Relaxed structures from a DFT study of the reaction As (adatom) + Si (top layer) → As (top layer) + Si (adatom) (an adatom's exchange into the top layer) on clean Si(001)-2×1, strained by +1.5% in its plane

They can include metastable forms and reference structures, such as a clean host or a free molecule. Learned potentials proposed many of the starting structures, and made any amorphous part.

A slab (AsH32Si112, net moment 1 μB), relaxed in r2SCAN+rVV10 with the first 64 atoms held:
145
Lattice="15.6054 0 0 0 15.6054 0 0 0 22.5" pbc="T T F"
H 1.951 0.807 6
H 5.852 0.807 6
H 9.753 0.807 6
H 13.655 0.807 6
H 1.951 3.094 6
H 5.852 3.094 6
H 9.753 3.094 6
H 13.655 3.094 6
H 1.951 4.708 6
H 5.852 4.708 6
H 9.753 4.708 6
H 13.655 4.708 6
H 1.951 6.996 6
H 5.852 6.996 6
H 9.753 6.996 6
H 13.655 6.996 6
H 1.951 8.61 6
H 5.852 8.61 6
H 9.753 8.61 6
H 13.655 8.61 6
H 1.951 10.897 6
H 5.852 10.897 6
H 9.753 10.897 6
H 13.655 10.897 6
H 1.951 12.511 6
H 5.852 12.511 6
H 9.753 12.511 6
H 13.655 12.511 6
H 1.951 14.798 6
H 5.852 14.798 6
H 9.753 14.798 6
H 13.655 14.798 6
Si 1.951 1.951 6.955
Si 5.852 1.951 6.955
Si 9.753 1.951 6.955
Si 13.655 1.951 6.955
Si 1.951 5.852 6.955
Si 5.852 5.852 6.955
Si 9.753 5.852 6.955
Si 13.655 5.852 6.955
Si 1.951 9.753 6.955
Si 5.852 9.753 6.955
Si 9.753 9.753 6.955
Si 13.655 9.753 6.955
Si 1.951 13.655 6.955
Si 5.852 13.655 6.955
Si 9.753 13.655 6.955
Si 13.655 13.655 6.955
Si 0 1.951 8.3
Si 3.901 1.951 8.3
Si 7.803 1.951 8.3
Si 11.704 1.951 8.3
Si 0 5.852 8.3
Si 3.901 5.852 8.3
Si 7.803 5.852 8.3
Si 11.704 5.852 8.3
Si 0 9.753 8.3
Si 3.901 9.753 8.3
Si 7.803 9.753 8.3
Si 11.704 9.753 8.3
Si 0 13.655 8.3
Si 3.901 13.655 8.3
Si 7.803 13.655 8.3
Si 11.704 13.655 8.3
Si 3.929 0.003 9.643
Si 7.74 0.005 9.642
Si 11.727 0 9.647
Si 3.933 3.901 9.648
Si 7.791 3.891 9.629
Si 11.748 3.9 9.626
Si 15.564 3.903 9.634
Si 3.92 7.802 9.636
Si 7.773 7.813 9.61
Si 11.733 7.804 9.642
Si 11.753 11.705 9.63
Si 15.578 0.006 9.662
Si 15.564 7.801 9.652
Si 3.939 11.699 9.658
Si 7.767 11.703 9.656
Si 15.594 11.696 9.654
Si 1.967 0.017 10.922
Si 9.723 0 10.878
Si 1.933 3.886 10.894
Si 9.778 3.897 10.878
Si 1.945 7.786 10.912
Si 9.733 7.805 10.874
Si 1.967 11.677 10.938
Si 9.776 11.706 10.878
Si 5.882 3.87 11.049
Si 5.866 7.834 11.017
Si 5.828 0.018 11.097
Si 13.642 0.007 11.091
Si 13.647 3.897 11.063
Si 13.637 7.799 11.091
Si 5.85 11.711 11.117
Si 13.663 11.707 11.068
Si 9.743 1.949 12.189
Si 1.956 1.969 12.244
Si 1.827 5.825 12.198
Si 9.746 5.854 12.177
Si 9.752 9.754 12.18
Si 1.981 13.654 12.209
Si 9.748 13.656 12.187
Si 5.957 5.866 12.324
Si 1.968 9.709 12.257
Si 5.824 1.969 12.518
Si 13.642 1.962 12.477
Si 13.616 5.835 12.464
Si 5.866 9.728 12.49
Si 13.624 9.765 12.469
Si 5.842 13.68 12.504
Si 13.637 13.65 12.47
Si 3.888 5.872 13.422
Si 7.907 1.845 13.713
Si 0.081 2.095 13.72
Si 11.579 2.065 13.711
Si 0.037 5.727 13.717
Si 11.568 5.745 13.705
Si 7.916 5.959 13.7
Si 7.928 9.646 13.711
Si 0.071 9.748 13.701
Si 11.574 9.862 13.716
Si 0.103 13.644 13.677
Si 11.58 13.554 13.713
Si 3.78 13.766 13.739
Si 7.916 13.768 13.716
Si 3.759 2 13.792
Si 3.822 9.677 13.772
Si 10.708 0.008 14.436
Si 0.993 0.071 14.435
Si 8.784 3.899 14.428
Si 10.698 7.802 14.433
Si 8.791 11.71 14.436
Si 2.841 4.039 14.74
Si 3.124 11.717 14.73
Si 0.641 7.741 14.76
Si 2.996 7.66 14.762
Si 0.822 11.698 14.772
Si 8.482 0.005 15.133
Si 3.204 0.057 15.076
Si 11.008 3.908 15.129
Si 8.467 7.799 15.129
Si 11.018 11.709 15.13
Si 0.518 3.918 15.191
As 4.095 5.797 15.805

A slab (AsH32Si112, net moment 1 μB), relaxed in r2SCAN+rVV10 with the first 64 atoms held:
145
Lattice="15.6054 0 0 0 15.6054 0 0 0 22.5" pbc="T T F"
H 1.951 0.807 6
H 5.852 0.807 6
H 9.753 0.807 6
H 13.655 0.807 6
H 1.951 3.094 6
H 5.852 3.094 6
H 9.753 3.094 6
H 13.655 3.094 6
H 1.951 4.708 6
H 5.852 4.708 6
H 9.753 4.708 6
H 13.655 4.708 6
H 1.951 6.996 6
H 5.852 6.996 6
H 9.753 6.996 6
H 13.655 6.996 6
H 1.951 8.61 6
H 5.852 8.61 6
H 9.753 8.61 6
H 13.655 8.61 6
H 1.951 10.897 6
H 5.852 10.897 6
H 9.753 10.897 6
H 13.655 10.897 6
H 1.951 12.511 6
H 5.852 12.511 6
H 9.753 12.511 6
H 13.655 12.511 6
H 1.951 14.798 6
H 5.852 14.798 6
H 9.753 14.798 6
H 13.655 14.798 6
Si 1.951 1.951 6.955
Si 5.852 1.951 6.955
Si 9.753 1.951 6.955
Si 13.655 1.951 6.955
Si 1.951 5.852 6.955
Si 5.852 5.852 6.955
Si 9.753 5.852 6.955
Si 13.655 5.852 6.955
Si 1.951 9.753 6.955
Si 5.852 9.753 6.955
Si 9.753 9.753 6.955
Si 13.655 9.753 6.955
Si 1.951 13.655 6.955
Si 5.852 13.655 6.955
Si 9.753 13.655 6.955
Si 13.655 13.655 6.955
Si 0 1.951 8.3
Si 3.901 1.951 8.3
Si 7.803 1.951 8.3
Si 11.704 1.951 8.3
Si 0 5.852 8.3
Si 3.901 5.852 8.3
Si 7.803 5.852 8.3
Si 11.704 5.852 8.3
Si 0 9.753 8.3
Si 3.901 9.753 8.3
Si 7.803 9.753 8.3
Si 11.704 9.753 8.3
Si 0 13.655 8.3
Si 3.901 13.655 8.3
Si 7.803 13.655 8.3
Si 11.704 13.655 8.3
Si 7.744 -0.001 9.634
Si 15.56 0 9.641
Si 3.958 3.902 9.636
Si 7.791 3.904 9.636
Si 11.745 3.913 9.617
Si 15.581 3.903 9.629
Si 7.745 7.802 9.638
Si 7.785 11.703 9.645
Si 11.774 11.706 9.645
Si 3.924 15.602 9.641
Si 11.706 15.595 9.627
Si 3.908 7.796 9.655
Si 11.735 7.797 9.657
Si 15.555 7.798 9.653
Si 3.941 11.713 9.662
Si 15.594 11.709 9.654
Si 1.968 3.902 10.868
Si 9.784 3.904 10.878
Si 1.918 7.781 10.924
Si 9.726 7.801 10.88
Si 1.961 11.729 10.94
Si 9.788 11.702 10.878
Si 1.94 15.604 10.895
Si 9.72 15.603 10.879
Si 13.652 3.932 11.034
Si 13.615 15.579 11.042
Si 5.887 3.907 11.069
Si 5.829 7.803 11.085
Si 13.65 7.786 11.119
Si 5.876 11.705 11.091
Si 13.692 11.708 11.105
Si 5.835 15.604 11.08
Si 2.008 1.96 12.156
Si 9.766 1.951 12.182
Si 1.918 5.811 12.219
Si 9.76 5.852 12.189
Si 1.943 9.75 12.209
Si 9.758 9.752 12.187
Si 9.759 13.652 12.186
Si 13.581 1.958 12.333
Si 1.948 13.697 12.264
Si 5.896 1.962 12.456
Si 5.872 5.847 12.475
Si 13.682 5.817 12.525
Si 5.858 9.75 12.487
Si 13.661 9.75 12.502
Si 5.869 13.658 12.485
Si 13.659 13.672 12.504
Si 0.039 1.97 13.454
Si 3.824 2.01 13.636
Si 7.94 1.85 13.708
Si 11.609 2.055 13.7
Si 11.594 5.738 13.719
Si 3.79 5.75 13.667
Si 7.929 5.953 13.72
Si 0.121 9.658 13.736
Si 7.926 9.65 13.716
Si 3.787 9.826 13.71
Si 11.588 9.854 13.717
Si 11.588 13.55 13.715
Si 3.813 13.62 13.723
Si 7.932 13.764 13.717
Si 0.152 5.792 13.804
Si 0.095 13.799 13.803
Si 10.723 0.006 14.431
Si 8.82 3.902 14.438
Si 10.714 7.795 14.443
Si 8.806 11.706 14.44
Si 2.908 7.776 14.458
Si 0.994 11.724 14.473
Si 3.219 0.042 14.752
Si 0.863 0.199 14.906
Si 0.891 3.744 14.873
Si 3.22 11.718 15.027
Si 8.495 0.008 15.132
As 3.323 3.867 15.102
Si 11.051 3.89 15.134
Si 0.698 7.757 15.057
Si 8.485 7.803 15.133
Si 11.035 11.703 15.136
Si 15.233 1.992 15.834
